Relaxed structures from a DFT study of Si on Al's site at the 1/2⟨110⟩ edge dislocation in Al (Fm-3m)

They can include metastable forms and reference structures, such as a clean host or a free molecule. Learned potentials proposed many of the starting structures, and made any amorphous part.

The defect in the dipole's cell (Al743Si), relaxed in PBEsol with the first 504 atoms held:
744
Lattice="44.2214 0 0 0.0733 27.8419 2.4589 0 0 9.8355" pbc="T T T"
Al 5.705 1.381 0.748
Al 17.616 1.38 0.744
Al 8.663 1.494 0.717
Al 11.652 1.538 0.703
Al 14.649 1.497 0.713
Al 29.39 0.795 0.841
Al 26.454 0.918 0.82
Al 23.516 1.069 0.798
Al 44.054 1.094 0.795
Al 2.763 1.239 0.775
Al 20.571 1.227 0.774
Al 29.549 7.71 0.784
Al 32.38 7.662 0.786
Al 35.214 7.672 0.785
Al 38.047 7.735 0.78
Al 26.724 7.805 0.781
Al 40.875 7.838 0.775
Al 23.913 7.932 0.781
Al 43.688 7.966 0.775
Al 2.254 8.104 0.787
Al 21.132 8.079 0.795
Al 18.395 8.247 0.841
Al 4.997 8.258 0.827
Al 7.69 8.405 0.917
Al 15.707 8.394 0.939
Al 10.361 8.413 1.019
Al 13.035 8.398 1.031
Al 7.086 3.719 1.524
Al 16.238 3.718 1.517
Al 10.112 3.793 1.476
Al 13.195 3.79 1.47
Al 33.798 3.027 1.644
Al 27.994 3.139 1.628
Al 30.898 3.052 1.641
Al 36.697 3.073 1.636
Al 39.597 3.172 1.621
Al 25.085 3.265 1.61
Al 42.499 3.298 1.605
Al 1.188 3.435 1.587
Al 22.164 3.411 1.589
Al 4.118 3.578 1.564
Al 19.221 3.568 1.561
Al 30.992 10.008 1.591
Al 28.193 10.083 1.593
Al 25.406 10.202 1.598
Al 0.751 10.38 1.605
Al 22.637 10.352 1.61
Al 3.505 10.539 1.625
Al 19.889 10.521 1.634
Al 25.61 17.272 1.602
Al 22.864 17.443 1.628
Al 20.097 17.596 1.641
Al 6.101 17.719 1.649
Al 17.312 17.719 1.646
Al 8.904 17.8 1.65
Al 11.71 17.828 1.65
Al 14.514 17.8 1.649
Al 6.241 10.697 1.658
Al 17.155 10.689 1.668
Al 8.977 10.79 1.696
Al 11.7 10.8 1.716
Al 14.421 10.78 1.704
Al 11.655 6.036 2.095
Al 8.524 6.027 2.199
Al 14.783 6.018 2.173
Al 5.454 5.922 2.335
Al 17.883 5.912 2.322
Al 32.364 5.342 2.441
Al 29.497 5.393 2.436
Al 35.23 5.352 2.439
Al 38.097 5.42 2.431
Al 26.625 5.492 2.425
Al 40.967 5.527 2.42
Al 23.745 5.62 2.411
Al 43.842 5.652 2.407
Al 2.512 5.784 2.388
Al 20.845 5.761 2.386
Al 26.855 12.482 2.41
Al 24.095 12.63 2.425
Al 21.346 12.799 2.448
Al 24.37 19.717 2.442
Al 22.008 26.727 2.445
Al 4.394 26.88 2.424
Al 19.069 26.879 2.423
Al 7.321 27.003 2.404
Al 16.133 27.007 2.401
Al 4.802 12.976 2.467
Al 18.598 12.964 2.473
Al 7.563 13.094 2.491
Al 10.326 13.146 2.512
Al 13.083 13.143 2.515
Al 15.841 13.085 2.497
Al 21.592 19.866 2.459
Al 18.784 19.995 2.46
Al 7.463 20.091 2.46
Al 10.297 20.148 2.455
Al 13.13 20.15 2.454
Al 15.961 20.096 2.456
Al 27.911 26.417 2.5
Al 24.955 26.569 2.469
Al 22.045 1.147 3.245
Al 1.297 1.166 3.244
Al 4.233 1.311 3.221
Al 19.095 1.305 3.219
Al 7.181 1.444 3.191
Al 16.135 1.446 3.186
Al 10.153 1.526 3.166
Al 13.155 1.528 3.164
Al 30.964 7.679 3.245
Al 33.797 7.66 3.245
Al 36.631 7.697 3.241
Al 28.135 7.753 3.241
Al 39.463 7.782 3.236
Al 25.316 7.866 3.239
Al 42.284 7.9 3.233
Al 0.865 8.034 3.237
Al 22.517 8.003 3.244
Al 25.527 14.91 3.235
Al 30.859 0.752 3.307
Al 27.922 0.852 3.29
Al 24.986 0.992 3.268
Al 3.632 8.179 3.261
Al 19.757 8.16 3.271
Al 6.349 8.34 3.325
Al 17.047 8.333 3.343
Al 22.78 15.08 3.26
Al 20.027 15.244 3.281
Al 6.145 15.385 3.292
Al 17.263 15.379 3.293
Al 8.927 15.467 3.3
Al 11.709 15.494 3.305
Al 14.488 15.464 3.302
Al 26.151 21.96 3.344
Al 23.22 22.108 3.301
Al 20.329 22.245 3.282
Al 5.983 22.359 3.272
Al 8.851 22.444 3.263
Al 14.583 22.448 3.261
Al 17.453 22.364 3.269
Al 11.717 22.477 3.258
Al 9.027 8.428 3.433
Al 11.697 8.394 3.499
Al 14.37 8.41 3.452
Al 11.652 3.796 3.923
Al 2.65 3.506 4.036
Al 20.697 3.488 4.035
Al 17.735 3.647 4
Al 5.596 3.651 4.005
Al 8.59 3.769 3.958
Al 14.726 3.768 3.95
Al 32.348 3.03 4.102
Al 35.247 3.042 4.1
Al 29.447 3.089 4.094
Al 38.147 3.118 4.088
Al 26.541 3.199 4.078
Al 41.047 3.233 4.072
Al 23.627 3.337 4.059
Al 43.952 3.366 4.055
Al 29.592 10.04 4.051
Al 26.798 10.138 4.054
Al 24.019 10.274 4.062
Al 21.261 10.434 4.079
Al 2.13 10.458 4.072
Al 4.874 10.62 4.099
Al 18.521 10.609 4.109
Al 15.787 10.747 4.146
Al 7.609 10.757 4.136
Al 24.239 17.359 4.075
Al 21.483 17.522 4.095
Al 18.706 17.662 4.103
Al 7.502 17.765 4.108
Al 10.307 17.821 4.109
Al 13.113 17.821 4.108
Al 15.914 17.766 4.107
Al 24.828 24.307 4.126
Al 21.895 24.46 4.102
Al 4.472 24.598 4.084
Al 18.979 24.6 4.082
Al 7.372 24.71 4.068
Al 16.072 24.715 4.065
Al 10.271 24.779 4.057
Al 13.17 24.782 4.056
Al 10.341 10.801 4.169
Al 13.059 10.794 4.173
Al 10.096 6.039 4.586
Al 13.213 6.032 4.57
Al 6.968 5.985 4.738
Al 16.353 5.978 4.715
Al 19.376 5.836 4.822
Al 3.973 5.853 4.828
Al 11.724 27.094 4.846
Al 33.797 5.339 4.899
Al 28.062 5.438 4.89
Al 30.931 5.361 4.898
Al 36.663 5.38 4.894
Al 39.532 5.47 4.885
Al 25.187 5.554 4.878
Al 42.403 5.588 4.873
Al 1.063 5.718 4.858
Al 22.299 5.689 4.859
Al 28.239 12.423 4.863
Al 25.473 12.552 4.875
Al 22.72 12.714 4.894
Al 3.424 12.899 4.914
Al 19.973 12.884 4.919
Al 6.181 13.042 4.938
Al 17.221 13.032 4.944
Al 25.742 19.634 4.881
Al 22.986 19.793 4.912
Al 20.191 19.933 4.919
Al 6.047 20.046 4.921
Al 17.374 20.05 4.917
Al 8.88 20.126 4.916
Al 14.546 20.129 4.914
Al 11.713 20.156 4.913
Al 26.432 26.49 4.943
Al 23.481 26.648 4.915
Al 2.931 26.811 4.892
Al 20.538 26.804 4.893
Al 5.857 26.946 4.872
Al 17.601 26.947 4.871
Al 8.787 27.05 4.854
Al 14.664 27.054 4.852
Al 8.945 13.128 4.961
Al 14.462 13.121 4.967
Al 11.705 13.151 4.976
Al 8.663 1.494 5.635
Al 11.652 1.538 5.621
Al 14.649 1.497 5.631
Al 26.454 0.919 5.738
Al 23.516 1.069 5.716
Al 44.054 1.094 5.713
Al 2.763 1.239 5.692
Al 20.571 1.227 5.692
Al 5.705 1.381 5.666
Al 17.616 1.38 5.662
Al 29.549 7.71 5.702
Al 32.38 7.662 5.704
Al 35.214 7.672 5.702
Al 38.047 7.735 5.698
Al 26.724 7.805 5.698
Al 40.875 7.838 5.693
Al 23.913 7.932 5.698
Al 43.688 7.966 5.693
Al 2.254 8.104 5.704
Al 21.132 8.079 5.712
Al 4.997 8.258 5.745
Al 26.903 14.833 5.681
Al 24.154 14.994 5.707
Al 21.405 15.164 5.73
Al 4.758 15.325 5.746
Al 18.647 15.317 5.747
Al 21.772 22.178 5.749
Al 18.89 22.308 5.734
Al 7.418 22.407 5.726
Al 16.018 22.412 5.723
Al 10.284 22.468 5.719
Al 13.15 22.47 5.718
Al 29.39 0.795 5.759
Al 18.395 8.247 5.759
Al 7.69 8.405 5.835
Al 7.536 15.433 5.756
Al 15.876 15.428 5.757
Al 10.318 15.488 5.762
Al 13.099 15.486 5.763
Al 24.678 22.036 5.776
Al 10.361 8.413 5.937
Al 13.035 8.397 5.948
Al 15.707 8.394 5.856
Al 7.086 3.719 6.442
Al 16.238 3.718 6.435
Al 10.112 3.792 6.393
Al 13.195 3.789 6.388
Al 27.994 3.139 6.546
Al 39.597 3.172 6.539
Al 25.085 3.265 6.528
Al 42.499 3.298 6.522
Al 1.188 3.435 6.505
Al 22.164 3.411 6.507
Al 4.118 3.578 6.481
Al 19.221 3.568 6.479
Al 30.992 10.008 6.509
Al 28.193 10.083 6.511
Al 25.406 10.202 6.516
Al 0.751 10.38 6.522
Al 22.637 10.352 6.528
Al 3.505 10.539 6.543
Al 25.61 17.272 6.52
Al 22.864 17.443 6.545
Al 20.435 24.532 6.55
Al 5.922 24.658 6.534
Al 17.525 24.662 6.532
Al 8.822 24.752 6.52
Al 11.72 24.79 6.514
Al 14.621 24.756 6.518
Al 33.798 3.027 6.561
Al 30.898 3.052 6.558
Al 36.697 3.073 6.554
Al 19.889 10.521 6.552
Al 6.241 10.697 6.576
Al 17.155 10.689 6.586
Al 8.977 10.79 6.614
Al 11.7 10.8 6.634
Al 14.421 10.78 6.622
Al 20.097 17.596 6.559
Al 6.101 17.719 6.567
Al 17.312 17.719 6.564
Al 8.904 17.8 6.567
Al 11.71 17.828 6.567
Al 14.514 17.8 6.566
Al 26.307 24.227 6.601
Al 23.359 24.385 6.572
Al 11.655 6.036 7.013
Al 8.525 6.027 7.116
Al 14.782 6.018 7.09
Al 17.883 5.912 7.24
Al 38.097 5.42 7.349
Al 26.625 5.492 7.343
Al 40.967 5.527 7.338
Al 23.745 5.62 7.328
Al 43.842 5.652 7.325
Al 2.512 5.784 7.306
Al 20.845 5.761 7.304
Al 5.454 5.922 7.253
Al 26.855 12.481 7.327
Al 24.095 12.63 7.343
Al 4.394 26.88 7.342
Al 19.069 26.879 7.341
Al 7.321 27.003 7.321
Al 16.133 27.007 7.319
Al 10.255 27.081 7.307
Al 13.195 27.084 7.307
Al 32.364 5.342 7.358
Al 29.497 5.393 7.354
Al 35.23 5.352 7.356
Al 21.346 12.799 7.365
Al 4.802 12.976 7.385
Al 18.598 12.964 7.391
Al 7.563 13.094 7.408
Al 10.326 13.146 7.43
Al 13.083 13.143 7.433
Al 15.841 13.085 7.415
Al 24.37 19.717 7.36
Al 21.592 19.866 7.376
Al 18.784 19.995 7.377
Al 7.463 20.091 7.377
Al 10.297 20.148 7.373
Al 13.13 20.15 7.372
Al 15.961 20.096 7.374
Al 27.911 26.417 7.418
Al 24.955 26.569 7.387
Al 22.008 26.727 7.363
Al 4.233 1.311 8.139
Al 19.095 1.305 8.136
Al 7.181 1.444 8.108
Al 16.135 1.446 8.104
Al 10.153 1.526 8.083
Al 13.154 1.528 8.081
Al 30.859 0.752 8.224
Al 27.922 0.852 8.207
Al 24.986 0.992 8.185
Al 22.045 1.147 8.163
Al 1.297 1.166 8.161
Al 30.964 7.68 8.162
Al 33.797 7.66 8.162
Al 36.631 7.697 8.159
Al 28.135 7.753 8.158
Al 39.463 7.782 8.153
Al 25.316 7.866 8.156
Al 42.284 7.9 8.15
Al 0.865 8.034 8.155
Al 22.518 8.003 8.161
Al 3.632 8.179 8.178
Al 19.757 8.159 8.188
Al 6.349 8.34 8.242
Al 25.527 14.91 8.153
Al 22.78 15.08 8.178
Al 20.027 15.244 8.198
Al 6.145 15.385 8.21
Al 17.263 15.379 8.211
Al 8.927 15.467 8.218
Al 11.709 15.494 8.223
Al 14.488 15.464 8.22
Al 23.22 22.108 8.219
Al 20.329 22.245 8.2
Al 5.983 22.359 8.19
Al 8.851 22.444 8.18
Al 14.583 22.448 8.178
Al 17.453 22.364 8.187
Al 11.717 22.477 8.176
Al 17.047 8.334 8.26
Al 26.151 21.96 8.262
Al 9.026 8.428 8.35
Al 11.697 8.394 8.416
Al 14.37 8.41 8.369
Al 11.652 3.796 8.841
Al 17.735 3.647 8.917
Al 5.597 3.651 8.922
Al 8.59 3.769 8.875
Al 14.726 3.768 8.867
Al 32.348 3.03 9.02
Al 35.247 3.042 9.017
Al 29.447 3.089 9.011
Al 38.147 3.118 9.005
Al 26.541 3.199 8.996
Al 41.047 3.233 8.989
Al 23.627 3.337 8.976
Al 43.952 3.366 8.972
Al 2.649 3.506 8.953
Al 20.697 3.488 8.953
Al 29.592 10.04 8.968
Al 26.798 10.138 8.971
Al 24.019 10.274 8.979
Al 21.261 10.434 8.996
Al 2.13 10.458 8.99
Al 4.874 10.62 9.017
Al 18.522 10.609 9.026
Al 24.239 17.359 8.993
Al 21.483 17.522 9.012
Al 18.706 17.662 9.021
Al 7.502 17.765 9.025
Al 10.307 17.821 9.026
Al 13.113 17.821 9.025
Al 15.914 17.766 9.024
Al 24.828 24.307 9.044
Al 21.895 24.46 9.019
Al 4.472 24.598 9.001
Al 18.979 24.6 8.999
Al 7.372 24.71 8.985
Al 16.072 24.715 8.983
Al 10.271 24.779 8.975
Al 13.17 24.782 8.974
Al 15.787 10.747 9.063
Al 7.609 10.757 9.053
Al 10.341 10.801 9.086
Al 13.059 10.794 9.09
Al 10.095 6.039 9.503
Al 13.213 6.032 9.488
Al 16.352 5.978 9.631
Al 19.376 5.836 9.739
Al 3.973 5.853 9.745
Al 6.968 5.985 9.654
Al 33.797 5.339 9.816
Al 28.062 5.438 9.807
Al 30.931 5.361 9.815
Al 36.663 5.38 9.811
Al 39.532 5.47 9.802
Al 25.187 5.554 9.795
Al 42.403 5.588 9.79
Al 1.063 5.718 9.775
Al 22.299 5.689 9.777
Al 28.239 12.423 9.78
Al 25.473 12.552 9.792
Al 22.72 12.714 9.812
Al 3.424 12.899 9.832
Al 19.973 12.884 9.837
Al 25.742 19.634 9.798
Al 22.986 19.793 9.829
Al 20.191 19.933 9.836
Al 6.047 20.046 9.838
Al 17.374 20.05 9.834
Al 8.88 20.126 9.833
Al 14.546 20.129 9.831
Al 11.713 20.156 9.83
Al 23.481 26.648 9.833
Al 2.931 26.811 9.81
Al 20.538 26.804 9.81
Al 5.857 26.946 9.79
Al 17.601 26.948 9.788
Al 8.787 27.05 9.771
Al 11.724 27.094 9.764
Al 14.664 27.054 9.77
Al 6.181 13.042 9.855
Al 17.221 13.032 9.861
Al 8.945 13.128 9.878
Al 14.462 13.122 9.884
Al 11.705 13.151 9.893
Al 26.432 26.49 9.86
Al 26.903 14.833 10.599
Al 24.154 14.994 10.624
Al 21.405 15.164 10.648
Al 7.418 22.407 10.643
Al 16.018 22.412 10.64
Al 10.284 22.468 10.636
Al 13.15 22.47 10.635
Al 4.758 15.325 10.664
Al 18.647 15.317 10.664
Al 7.536 15.433 10.673
Al 15.876 15.428 10.674
Al 10.318 15.488 10.68
Al 13.099 15.486 10.681
Al 24.677 22.036 10.693
Al 21.772 22.178 10.667
Al 18.89 22.308 10.651
Al 17.525 24.662 11.449
Al 8.822 24.751 11.437
Al 11.72 24.79 11.431
Al 14.621 24.756 11.435
Al 26.307 24.227 11.519
Al 23.359 24.385 11.489
Al 20.435 24.532 11.468
Al 5.922 24.658 11.452
Al 10.255 27.081 12.225
Al 13.195 27.084 12.224
Al 35.27 0.739 0.85
Al 38.2 0.824 0.835
Al 41.124 0.948 0.815
Al 32.33 0.728 0.852
Al 31.087 17.033 1.529
Al 33.812 17.03 1.519
Al 36.534 17.044 1.545
Al 33.797 9.988 1.59
Al 36.602 10.024 1.59
Al 39.406 10.109 1.591
Al 42.198 10.233 1.595
Al 28.349 17.112 1.566
Al 39.253 17.137 1.592
Al 41.99 17.302 1.621
Al 0.527 17.455 1.639
Al 3.305 17.6 1.646
Al 32.483 19.423 2.197
Al 35.188 19.431 2.209
Al 29.8 19.414 2.287
Si 37.819 19.377 2.33
Al 32.407 12.33 2.393
Al 35.187 12.334 2.395
Al 29.628 12.378 2.399
Al 37.969 12.39 2.404
Al 40.745 12.507 2.413
Al 43.511 12.657 2.426
Al 2.047 12.819 2.445
Al 27.106 19.546 2.39
Al 40.465 19.577 2.429
Al 1.465 26.738 2.443
Al 43.234 19.729 2.459
Al 1.812 19.867 2.467
Al 4.632 19.992 2.465
Al 30.878 26.312 2.529
Al 33.88 26.278 2.535
Al 36.863 26.327 2.521
Al 39.809 26.441 2.489
Al 42.753 26.591 2.464
Al 31.045 14.691 3.186
Al 33.802 14.672 3.178
Al 36.559 14.694 3.197
Al 28.282 14.77 3.21
Al 39.32 14.786 3.223
Al 42.076 14.934 3.245
Al 33.801 0.723 3.311
Al 36.737 0.774 3.304
Al 39.663 0.883 3.284
Al 42.588 1.02 3.263
Al 0.61 15.099 3.267
Al 3.373 15.255 3.282
Al 41.535 21.972 3.33
Al 0.225 22.113 3.3
Al 3.109 22.243 3.284
Al 38.533 21.779 3.398
Al 29.19 21.825 3.457
Al 32.323 21.785 3.59
Al 35.408 21.798 3.573
Al 32.395 9.992 4.049
Al 35.2 10 4.049
Al 38.005 10.06 4.05
Al 32.451 17.027 3.976
Al 35.171 17.028 3.984
Al 29.719 17.06 4.004
Al 37.898 17.072 4.023
Al 26.98 17.186 4.043
Al 40.803 10.168 4.051
Al 43.588 10.305 4.058
Al 40.628 17.208 4.064
Al 43.37 17.378 4.089
Al 1.914 17.53 4.102
Al 4.701 17.664 4.107
Al 39.907 24.161 4.147
Al 42.865 24.323 4.121
Al 1.563 24.466 4.101
Al 30.806 24.043 4.213
Al 33.872 24.031 4.237
Al 36.941 24.047 4.196
Al 27.794 24.149 4.163
Al 33.819 19.431 4.641
Al 31.135 19.407 4.692
Al 36.5 19.409 4.689
Al 28.453 19.464 4.801
Al 31.017 12.347 4.854
Al 33.797 12.324 4.851
Al 36.578 12.358 4.858
Al 39.358 12.444 4.867
Al 42.129 12.578 4.877
Al 0.668 12.738 4.894
Al 39.159 19.466 4.852
Al 41.868 19.653 4.906
Al 0.416 19.799 4.924
Al 3.222 19.932 4.925
Al 41.28 26.513 4.933
Al 44.221 26.665 4.912
Al 32.372 26.288 4.995
Al 35.378 26.293 4.991
Al 29.391 26.356 4.975
Al 38.34 26.38 4.967
Al 32.424 14.674 5.637
Al 35.18 14.676 5.643
Al 41.125 0.949 5.732
Al 29.663 14.721 5.656
Al 37.94 14.734 5.668
Al 40.7 14.853 5.694
Al 43.453 15.018 5.716
Al 1.99 15.179 5.734
Al 4.547 22.303 5.737
Al 32.33 0.728 5.769
Al 35.27 0.739 5.768
Al 38.2 0.822 5.754
Al 27.65 21.884 5.847
Al 40.055 21.9 5.813
Al 43 22.046 5.77
Al 1.67 22.18 5.75
Al 37 21.792 5.949
Al 30.761 21.791 5.996
Al 33.874 21.783 6.063
Al 31.084 17.032 6.446
Al 33.806 17.021 6.435
Al 33.797 9.988 6.507
Al 36.603 10.024 6.508
Al 39.405 10.11 6.509
Al 42.198 10.234 6.513
Al 36.528 17.036 6.461
Al 28.347 17.111 6.483
Al 39.261 17.126 6.51
Al 41.996 17.296 6.539
Al 0.53 17.455 6.557
Al 3.306 17.6 6.564
Al 29.293 24.083 6.646
Al 38.433 24.104 6.632
Al 41.393 24.249 6.591
Al 0.106 24.397 6.57
Al 3.018 24.534 6.551
Al 32.336 24.028 6.69
Al 35.418 24.027 6.68
Al 32.467 19.42 7.115
Al 35.144 19.411 7.12
Al 29.792 19.413 7.205
Al 37.809 19.417 7.243
Al 32.406 12.327 7.31
Al 35.187 12.333 7.312
Al 29.628 12.378 7.317
Al 37.969 12.393 7.32
Al 40.745 12.506 7.33
Al 43.511 12.657 7.344
Al 27.104 19.546 7.307
Al 2.047 12.819 7.362
Al 40.497 19.574 7.35
Al 43.246 19.728 7.379
Al 1.815 19.868 7.385
Al 4.633 19.992 7.383
Al 30.877 26.312 7.448
Al 36.863 26.327 7.442
Al 39.813 26.446 7.409
Al 42.753 26.591 7.381
Al 1.465 26.738 7.361
Al 33.878 26.279 7.454
Al 31.043 14.689 8.104
Al 33.799 14.665 8.096
Al 36.559 14.694 8.113
Al 28.282 14.769 8.127
Al 39.321 14.784 8.143
Al 33.802 0.722 8.229
Al 36.736 0.775 8.22
Al 39.662 0.882 8.202
Al 42.588 1.02 8.181
Al 42.076 14.936 8.165
Al 0.61 15.099 8.185
Al 3.373 15.255 8.2
Al 41.539 21.978 8.244
Al 0.227 22.114 8.218
Al 3.11 22.243 8.202
Al 38.549 21.834 8.334
Al 29.191 21.825 8.377
Al 32.319 21.783 8.507
Al 35.437 21.777 8.486
Al 32.444 17.02 8.897
Al 35.16 17.012 8.901
Al 29.715 17.059 8.922
Al 37.894 17.068 8.946
Al 32.395 9.992 8.967
Al 35.2 9.999 8.966
Al 38.005 10.061 8.967
Al 40.803 10.167 8.969
Al 43.588 10.306 8.975
Al 26.979 17.186 8.962
Al 40.623 17.218 8.986
Al 43.369 17.377 9.008
Al 1.914 17.53 9.02
Al 4.701 17.663 9.025
Al 42.864 24.325 9.039
Al 1.563 24.466 9.02
Al 30.805 24.043 9.131
Al 33.88 24.022 9.149
Al 36.934 24.043 9.121
Al 27.793 24.15 9.081
Al 39.916 24.175 9.07
Al 31.129 19.405 9.611
Al 33.805 19.422 9.568
Al 36.467 19.375 9.63
Al 28.451 19.464 9.721
Al 31.017 12.347 9.772
Al 33.798 12.324 9.77
Al 36.578 12.357 9.775
Al 39.358 12.444 9.784
Al 42.129 12.579 9.795
Al 0.668 12.738 9.812
Al 39.123 19.498 9.786
Al 41.854 19.654 9.83
Al 0.412 19.8 9.842
Al 3.221 19.932 9.844
Al 44.221 26.665 9.83
Al 32.375 26.285 9.911
Al 35.376 26.292 9.909
Al 29.391 26.357 9.893
Al 38.339 26.377 9.886
Al 41.283 26.516 9.853
Al 29.663 14.722 10.574
Al 32.423 14.676 10.557
Al 35.179 14.679 10.563
Al 37.939 14.733 10.588
Al 40.699 14.859 10.612
Al 43.453 15.018 10.635
Al 1.99 15.179 10.652
Al 40.07 21.909 10.733
Al 43 22.046 10.688
Al 1.67 22.179 10.668
Al 4.547 22.303 10.655
Al 27.649 21.885 10.764
Al 37.009 21.743 10.884
Al 30.765 21.792 10.916
Al 33.871 21.783 10.971
Al 41.395 24.249 11.514
Al 0.106 24.396 11.488
Al 3.019 24.534 11.469
Al 32.338 24.029 11.606
Al 35.421 24.02 11.592
Al 29.294 24.082 11.563
Al 38.424 24.083 11.552
